Relaxed structures: P63/mmc Zr(0001) on R-3m Bi2Te2Se(0001)

7 cells of Zr(0001) on 4 of Bi2Te2Se(0001), with [1-540] along [1-210]; the film is strained by +0.6% and +0.6% in the plane and −0.3% along its normal. The learned potential PET-MAD placed the film on the substrate, for up to three pairs of terminations. DFT then relaxed up to 6 Å on each side of the interface, with the rest of the substrate held and the rest of the film rigid, and the same atoms of each slab alone.

The interface (Bi24Se12Te24Zr35), relaxed in r2SCAN+rVV10:
95
Lattice="8.6126 0 0 -4.3063 7.4588 0 0 0 53.76" pbc="T T F"
Te 0.008 0.005 6.579
Te 4.315 0.005 6.579
Te -2.145 3.734 6.579
Te 2.162 3.734 6.579
Bi 2.159 1.248 8.334
Bi 6.466 1.248 8.334
Bi 0.006 4.977 8.334
Bi 4.313 4.977 8.334
Se 0.005 2.49 10.185
Se 4.311 2.49 10.185
Se -2.148 6.219 10.185
Se 2.158 6.219 10.185
Bi 0 0 12.022
Bi 4.306 0 12.022
Bi -2.153 3.729 12.022
Bi 2.153 3.729 12.022
Te 2.153 1.243 13.78
Te 6.46 1.243 13.78
Te 0 4.973 13.78
Te 4.306 4.973 13.78
Te 0 2.486 16.885
Te 4.306 2.486 16.885
Te -2.153 6.216 16.885
Te 2.153 6.216 16.885
Bi 0 0 18.643
Bi 4.306 0 18.643
Bi -2.153 3.729 18.643
Bi 2.153 3.729 18.643
Se 2.153 1.243 20.49
Se 6.46 1.243 20.49
Se 0 4.973 20.49
Se 4.306 4.973 20.49
Bi 0 2.486 22.337
Bi 4.306 2.486 22.337
Bi -2.153 6.216 22.337
Bi 2.153 6.216 22.337
Te 0 0 24.095
Te 4.306 0 24.095
Te -2.153 3.729 24.095
Te 2.153 3.729 24.095
Te 2.153 1.243 27.2
Te 6.46 1.243 27.2
Te 0 4.973 27.2
Te 4.306 4.973 27.2
Bi 0 2.486 28.958
Bi 4.306 2.486 28.958
Bi -2.153 6.216 28.958
Bi 2.153 6.216 28.958
Se 2.157 3.717 30.574
Se -2.098 3.741 30.659
Se 4.336 0.174 30.905
Se -4.088 7.433 31.032
Bi 6.48 0.187 32.704
Bi 2.305 0.075 32.888
Bi -1.258 4.541 33.143
Bi 1.871 4.629 33.106
Te 5.039 5.893 35.446
Te 0.726 6.706 35.415
Te 0.052 2.381 35.516
Te 3.769 2.507 35.626
Zr -0.796 5.076 37.397
Zr 2.575 6.168 37.545
Zr 1.17 0.122 37.67
Zr 1.792 3.185 37.717
Zr 4.189 0.75 37.81
Zr 7.066 1.939 37.774
Zr 4.905 4.065 37.788
Zr -0.192 3.408 40.095
Zr -2.431 5.664 40.08
Zr 0.626 6.425 40.053
Zr 7.883 0.165 40.16
Zr 2.319 1.332 40.241
Zr 3.028 4.512 40.219
Zr 5.428 2.311 40.296
Zr 4.237 0.936 42.742
Zr 7.313 2.001 42.742
Zr 1.777 3.067 42.742
Zr 4.853 4.132 42.742
Zr -0.684 5.198 42.742
Zr 2.392 6.263 42.742
Zr -3.145 7.329 42.742
Zr 7.928 0.226 45.343
Zr 2.391 1.292 45.343
Zr 5.467 2.357 45.343
Zr -0.07 3.423 45.343
Zr 3.006 4.488 45.343
Zr -2.531 5.554 45.343
Zr 0.545 6.619 45.343
Zr 4.232 0.932 47.763
Zr 7.307 1.998 47.763
Zr 1.771 3.063 47.763
Zr 4.847 4.129 47.763
Zr -0.69 5.194 47.763
Zr 2.386 6.26 47.763
Zr -3.151 7.325 47.763

The strained slab of P63/mmc Zr(0001) alone (Zr35), relaxed in r2SCAN+rVV10:
35
Lattice="8.6126 0 0 -4.3063 7.4588 0 0 0 23.04" pbc="T T F"
Zr 4.595 0.955 6.497
Zr -0.94 2.019 6.496
Zr 2.136 3.085 6.497
Zr 5.211 4.153 6.497
Zr -0.327 5.217 6.5
Zr 2.749 6.283 6.497
Zr -2.787 7.349 6.498
Zr 8.342 0.267 8.902
Zr 2.806 1.332 8.902
Zr 5.882 2.398 8.9
Zr 0.345 3.462 8.901
Zr 3.42 4.529 8.9
Zr -2.117 5.594 8.902
Zr 0.959 6.66 8.902
Zr 4.648 0.958 11.519
Zr -0.888 2.023 11.519
Zr 2.188 3.089 11.519
Zr 5.263 4.154 11.519
Zr -0.273 5.22 11.519
Zr 2.803 6.285 11.519
Zr -2.734 7.351 11.519
Zr 8.339 0.248 14.12
Zr 2.802 1.314 14.12
Zr 5.878 2.379 14.12
Zr 0.341 3.445 14.12
Zr 3.417 4.51 14.12
Zr -2.12 5.576 14.12
Zr 0.956 6.641 14.12
Zr 4.643 0.954 16.54
Zr -0.894 2.02 16.54
Zr 2.182 3.085 16.54
Zr 5.258 4.151 16.54
Zr -0.279 5.216 16.54
Zr 2.797 6.282 16.54
Zr -2.74 7.347 16.54
